Relaxed structures from a DFT study of the reaction SiH4(g) → SiH3* + H* (dissociative adsorption; SiH3 goes to the As atom and H to the Si atom) at the two atoms of one dimer (bare Si and bare As) on clean Si(001)-2×1

They can include metastable forms and reference structures, such as a clean host or a free molecule. Learned potentials proposed many of the starting structures, and made any amorphous part.

A slab (AsH36Si112, net moment 1 μB), relaxed in r2SCAN+rVV10 with the first 64 atoms held:
149
Lattice="15.3748 0 0 0 15.3748 0 0 0 25" pbc="T T F"
H 1.922 0.789 6
H 5.766 0.789 6
H 9.609 0.789 6
H 13.453 0.789 6
H 1.922 3.055 6
H 5.766 3.055 6
H 9.609 3.055 6
H 13.453 3.055 6
H 1.922 4.633 6
H 5.766 4.633 6
H 9.609 4.633 6
H 13.453 4.633 6
H 1.922 6.899 6
H 5.766 6.899 6
H 9.609 6.899 6
H 13.453 6.899 6
H 1.922 8.476 6
H 5.766 8.476 6
H 9.609 8.476 6
H 13.453 8.476 6
H 1.922 10.742 6
H 5.766 10.742 6
H 9.609 10.742 6
H 13.453 10.742 6
H 1.922 12.32 6
H 5.766 12.32 6
H 9.609 12.32 6
H 13.453 12.32 6
H 1.922 14.586 6
H 5.766 14.586 6
H 9.609 14.586 6
H 13.453 14.586 6
Si 1.922 1.922 6.968
Si 5.766 1.922 6.968
Si 9.609 1.922 6.968
Si 13.453 1.922 6.968
Si 1.922 5.766 6.968
Si 5.766 5.766 6.968
Si 9.609 5.766 6.968
Si 13.453 5.766 6.968
Si 1.922 9.609 6.968
Si 5.766 9.609 6.968
Si 9.609 9.609 6.968
Si 13.453 9.609 6.968
Si 1.922 13.453 6.968
Si 5.766 13.453 6.968
Si 9.609 13.453 6.968
Si 13.453 13.453 6.968
Si 0 1.922 8.327
Si 3.844 1.922 8.327
Si 7.687 1.922 8.327
Si 11.531 1.922 8.327
Si 0 5.766 8.327
Si 3.844 5.766 8.327
Si 7.687 5.766 8.327
Si 11.531 5.766 8.327
Si 0 9.609 8.327
Si 3.844 9.609 8.327
Si 7.687 9.609 8.327
Si 11.531 9.609 8.327
Si 0 13.453 8.327
Si 3.844 13.453 8.327
Si 7.687 13.453 8.327
Si 11.531 13.453 8.327
Si 3.863 0 9.692
Si 7.634 0 9.692
Si 11.547 0 9.691
Si 15.319 0 9.684
Si 3.893 3.842 9.681
Si 7.665 3.842 9.683
Si 11.585 3.845 9.688
Si 15.35 3.845 9.686
Si 3.856 7.687 9.682
Si 7.63 7.687 9.672
Si 11.571 7.688 9.669
Si 15.324 7.688 9.678
Si 3.893 11.533 9.681
Si 7.665 11.532 9.683
Si 11.585 11.529 9.688
Si 15.35 11.53 9.688
Si 1.942 3.841 10.946
Si 9.625 3.831 10.95
Si 9.599 7.688 10.903
Si 1.942 11.535 10.947
Si 9.624 11.541 10.95
Si 1.895 0.002 10.953
Si 9.584 -0.001 10.966
Si 1.897 7.689 10.951
Si 13.43 0 11.142
Si 5.785 3.828 11.13
Si 13.472 3.846 11.149
Si 5.743 7.688 11.124
Si 13.442 7.688 11.134
Si 5.784 11.546 11.131
Si 5.745 0.001 11.15
Si 13.471 11.528 11.151
Si 9.649 5.779 12.223
Si 9.644 9.594 12.227
Si 1.923 1.925 12.277
Si 9.619 1.922 12.298
Si 1.915 5.763 12.267
Si 1.916 9.614 12.27
Si 1.925 13.453 12.277
Si 9.619 13.45 12.297
Si 5.726 5.763 12.515
Si 5.724 9.611 12.516
Si 5.767 1.924 12.563
Si 13.464 1.92 12.551
Si 13.454 5.778 12.552
Si 13.451 9.597 12.555
Si 5.766 13.452 12.561
Si 13.461 13.454 12.552
Si 7.785 5.722 13.708
Si 7.78 9.649 13.714
Si 0.11 1.819 13.81
Si 7.796 1.811 13.819
Si 3.737 2.031 13.807
Si 11.446 2.024 13.81
Si 3.723 5.652 13.803
Si 11.398 5.728 13.765
Si 0.107 5.867 13.804
Si 0.106 9.51 13.805
Si 11.394 9.645 13.769
Si 3.724 9.726 13.807
Si 3.737 13.348 13.808
Si 11.444 13.343 13.812
Si 0.11 13.561 13.806
Si 7.794 13.562 13.818
Si 2.86 0.002 14.536
Si 0.987 3.843 14.544
Si 2.856 7.69 14.519
Si 0.985 11.536 14.541
Si 8.752 3.792 14.566
Si 8.666 7.687 14.613
Si 8.749 11.581 14.565
Si 10.58 15.372 14.569
Si 10.976 3.89 15.226
Si 0.641 7.688 15.249
As 10.986 7.684 15.166
Si 10.969 11.482 15.233
Si 8.348 15.373 15.25
Si 0.638 0.001 15.261
Si 3.217 3.844 15.272
Si 3.213 11.538 15.273
H 5.729 7.431 16.046
H 8.108 7.728 16.377
Si 6.811 7.194 17.026
H 7.051 5.763 17.292
H 6.661 8.008 18.252

A slab (AsH36Si112, net moment 1 μB), relaxed in r2SCAN+rVV10 with the first 64 atoms held:
149
Lattice="15.3748 0 0 0 15.3748 0 0 0 25" pbc="T T F"
H 1.922 0.789 6
H 5.766 0.789 6
H 9.609 0.789 6
H 13.453 0.789 6
H 1.922 3.055 6
H 5.766 3.055 6
H 9.609 3.055 6
H 13.453 3.055 6
H 1.922 4.633 6
H 5.766 4.633 6
H 9.609 4.633 6
H 13.453 4.633 6
H 1.922 6.899 6
H 5.766 6.899 6
H 9.609 6.899 6
H 13.453 6.899 6
H 1.922 8.476 6
H 5.766 8.476 6
H 9.609 8.476 6
H 13.453 8.476 6
H 1.922 10.742 6
H 5.766 10.742 6
H 9.609 10.742 6
H 13.453 10.742 6
H 1.922 12.32 6
H 5.766 12.32 6
H 9.609 12.32 6
H 13.453 12.32 6
H 1.922 14.586 6
H 5.766 14.586 6
H 9.609 14.586 6
H 13.453 14.586 6
Si 1.922 1.922 6.968
Si 5.766 1.922 6.968
Si 9.609 1.922 6.968
Si 13.453 1.922 6.968
Si 1.922 5.766 6.968
Si 5.766 5.766 6.968
Si 9.609 5.766 6.968
Si 13.453 5.766 6.968
Si 1.922 9.609 6.968
Si 5.766 9.609 6.968
Si 9.609 9.609 6.968
Si 13.453 9.609 6.968
Si 1.922 13.453 6.968
Si 5.766 13.453 6.968
Si 9.609 13.453 6.968
Si 13.453 13.453 6.968
Si 0 1.922 8.327
Si 3.844 1.922 8.327
Si 7.687 1.922 8.327
Si 11.531 1.922 8.327
Si 0 5.766 8.327
Si 3.844 5.766 8.327
Si 7.687 5.766 8.327
Si 11.531 5.766 8.327
Si 0 9.609 8.327
Si 3.844 9.609 8.327
Si 7.687 9.609 8.327
Si 11.531 9.609 8.327
Si 0 13.453 8.327
Si 3.844 13.453 8.327
Si 7.687 13.453 8.327
Si 11.531 13.453 8.327
Si 3.863 0 9.691
Si 7.636 0 9.692
Si 11.548 0 9.692
Si 15.318 0 9.685
Si 3.893 3.842 9.679
Si 7.666 3.842 9.682
Si 11.586 3.845 9.688
Si 15.349 3.845 9.688
Si 3.855 7.687 9.681
Si 7.631 7.688 9.672
Si 11.572 7.688 9.669
Si 15.323 7.688 9.679
Si 3.893 11.533 9.68
Si 7.665 11.533 9.683
Si 11.586 11.529 9.688
Si 15.35 11.529 9.688
Si 1.942 3.84 10.945
Si 9.625 3.833 10.949
Si 9.6 7.69 10.903
Si 1.942 11.534 10.947
Si 9.625 11.543 10.95
Si 1.896 -0.001 10.952
Si 9.586 0.001 10.967
Si 1.896 7.688 10.951
Si 5.746 -0.001 11.149
Si 13.43 0.002 11.143
Si 5.785 3.828 11.128
Si 5.743 7.69 11.122
Si 13.442 7.687 11.135
Si 5.784 11.546 11.13
Si 13.472 3.846 11.151
Si 13.471 11.528 11.151
Si 9.648 5.781 12.222
Si 9.643 9.596 12.227
Si 1.93 1.923 12.275
Si 9.62 1.924 12.299
Si 1.917 5.762 12.266
Si 1.916 9.613 12.27
Si 1.926 13.452 12.277
Si 9.62 13.452 12.299
Si 5.724 5.764 12.51
Si 5.724 9.612 12.516
Si 5.768 1.923 12.558
Si 13.462 1.921 12.556
Si 13.452 5.777 12.555
Si 13.451 9.596 12.555
Si 5.766 13.451 12.561
Si 13.461 13.455 12.553
Si 7.782 5.726 13.704
Si 7.78 9.651 13.714
Si 0.116 1.815 13.804
Si 7.795 1.81 13.816
Si 3.742 2.027 13.808
Si 11.443 2.03 13.815
Si 3.725 5.652 13.802
Si 11.395 5.727 13.768
Si 0.108 5.864 13.803
Si 0.106 9.508 13.805
Si 11.394 9.646 13.769
Si 3.724 9.725 13.807
Si 3.738 13.346 13.808
Si 11.444 13.346 13.814
Si 0.111 13.559 13.806
Si 7.795 13.561 13.818
Si 2.865 0 14.539
Si 0.996 3.839 14.537
Si 2.857 7.688 14.519
Si 0.985 11.534 14.542
Si 10.579 0 14.57
Si 8.74 3.793 14.567
Si 8.665 7.688 14.612
Si 8.748 11.581 14.568
Si 8.346 -0.001 15.249
Si 10.961 3.894 15.233
Si 0.642 7.686 15.248
As 10.984 7.685 15.166
Si 10.97 11.483 15.234
Si 0.641 0 15.259
Si 3.223 3.842 15.271
Si 3.213 11.536 15.273
H 5.721 7.461 16.064
H 8.105 7.722 16.381
Si 6.809 7.178 17.025
H 7.035 5.736 17.237
H 6.679 7.948 18.28

A slab (AsH36Si112, net moment 1 μB), relaxed in r2SCAN+rVV10 with the first 64 atoms held:
149
Lattice="15.3748 0 0 0 15.3748 0 0 0 25" pbc="T T F"
H 1.922 0.789 6
H 5.766 0.789 6
H 9.609 0.789 6
H 13.453 0.789 6
H 1.922 3.055 6
H 5.766 3.055 6
H 9.609 3.055 6
H 13.453 3.055 6
H 1.922 4.633 6
H 5.766 4.633 6
H 9.609 4.633 6
H 13.453 4.633 6
H 1.922 6.899 6
H 5.766 6.899 6
H 9.609 6.899 6
H 13.453 6.899 6
H 1.922 8.476 6
H 5.766 8.476 6
H 9.609 8.476 6
H 13.453 8.476 6
H 1.922 10.742 6
H 5.766 10.742 6
H 9.609 10.742 6
H 13.453 10.742 6
H 1.922 12.32 6
H 5.766 12.32 6
H 9.609 12.32 6
H 13.453 12.32 6
H 1.922 14.586 6
H 5.766 14.586 6
H 9.609 14.586 6
H 13.453 14.586 6
Si 1.922 1.922 6.968
Si 5.766 1.922 6.968
Si 9.609 1.922 6.968
Si 13.453 1.922 6.968
Si 1.922 5.766 6.968
Si 5.766 5.766 6.968
Si 9.609 5.766 6.968
Si 13.453 5.766 6.968
Si 1.922 9.609 6.968
Si 5.766 9.609 6.968
Si 9.609 9.609 6.968
Si 13.453 9.609 6.968
Si 1.922 13.453 6.968
Si 5.766 13.453 6.968
Si 9.609 13.453 6.968
Si 13.453 13.453 6.968
Si 0 1.922 8.327
Si 3.844 1.922 8.327
Si 7.687 1.922 8.327
Si 11.531 1.922 8.327
Si 0 5.766 8.327
Si 3.844 5.766 8.327
Si 7.687 5.766 8.327
Si 11.531 5.766 8.327
Si 0 9.609 8.327
Si 3.844 9.609 8.327
Si 7.687 9.609 8.327
Si 11.531 9.609 8.327
Si 0 13.453 8.327
Si 3.844 13.453 8.327
Si 7.687 13.453 8.327
Si 11.531 13.453 8.327
Si 3.866 0 9.692
Si 7.638 0 9.693
Si 11.548 0 9.688
Si 15.315 0 9.683
Si 3.897 3.842 9.679
Si 7.667 3.843 9.683
Si 11.583 3.846 9.688
Si 15.348 3.846 9.688
Si 3.857 7.687 9.683
Si 7.633 7.687 9.676
Si 11.567 7.687 9.669
Si 15.319 7.688 9.678
Si 3.897 11.533 9.679
Si 7.666 11.532 9.682
Si 11.585 11.529 9.686
Si 15.348 11.529 9.688
Si 1.894 0 10.947
Si 1.944 3.842 10.941
Si 1.893 7.688 10.946
Si 9.6 7.686 10.912
Si 1.945 11.534 10.941
Si 9.626 11.539 10.947
Si 9.59 0 10.966
Si 9.624 3.835 10.953
Si 13.428 0.001 11.141
Si 5.785 3.829 11.131
Si 5.743 7.687 11.128
Si 13.437 7.688 11.135
Si 5.785 11.545 11.13
Si 5.748 0 11.152
Si 13.469 3.847 11.152
Si 13.469 11.528 11.151
Si 9.642 5.779 12.235
Si 9.644 9.597 12.229
Si 1.926 1.924 12.272
Si 9.619 1.922 12.295
Si 1.914 5.763 12.267
Si 1.916 9.613 12.266
Si 9.621 13.449 12.292
Si 1.926 13.451 12.273
Si 5.728 5.761 12.52
Si 5.726 9.613 12.519
Si 5.773 1.925 12.564
Si 13.454 1.92 12.553
Si 13.44 5.78 12.557
Si 13.441 9.596 12.557
Si 5.771 13.45 12.562
Si 13.454 13.455 12.552
Si 7.78 5.719 13.723
Si 7.781 9.653 13.715
Si 0.107 1.813 13.802
Si 7.805 1.821 13.814
Si 3.74 2.03 13.806
Si 11.438 2.035 13.816
Si 3.725 5.65 13.808
Si 11.388 5.729 13.777
Si 0.099 5.866 13.801
Si 0.101 9.509 13.799
Si 11.388 9.648 13.777
Si 3.724 9.725 13.809
Si 3.74 13.342 13.809
Si 11.439 13.34 13.815
Si 0.107 13.561 13.803
Si 7.803 13.556 13.815
Si 2.857 -0.001 14.535
Si 0.982 3.84 14.541
Si 2.852 7.687 14.525
Si 0.984 11.535 14.543
Si 10.575 0.001 14.562
Si 8.727 3.803 14.615
Si 8.644 7.688 14.617
Si 8.738 11.572 14.593
Si 8.348 0 15.237
Si 10.97 3.894 15.244
Si 0.634 7.688 15.242
As 10.966 7.689 15.169
Si 10.97 11.483 15.245
Si 0.634 0 15.26
Si 3.21 3.839 15.272
Si 3.212 11.533 15.278
H 7.997 7.716 16.457
H 5.902 8.909 16.559
H 5.951 6.461 16.66
Si 6.597 7.718 17.093
H 6.79 7.783 18.559
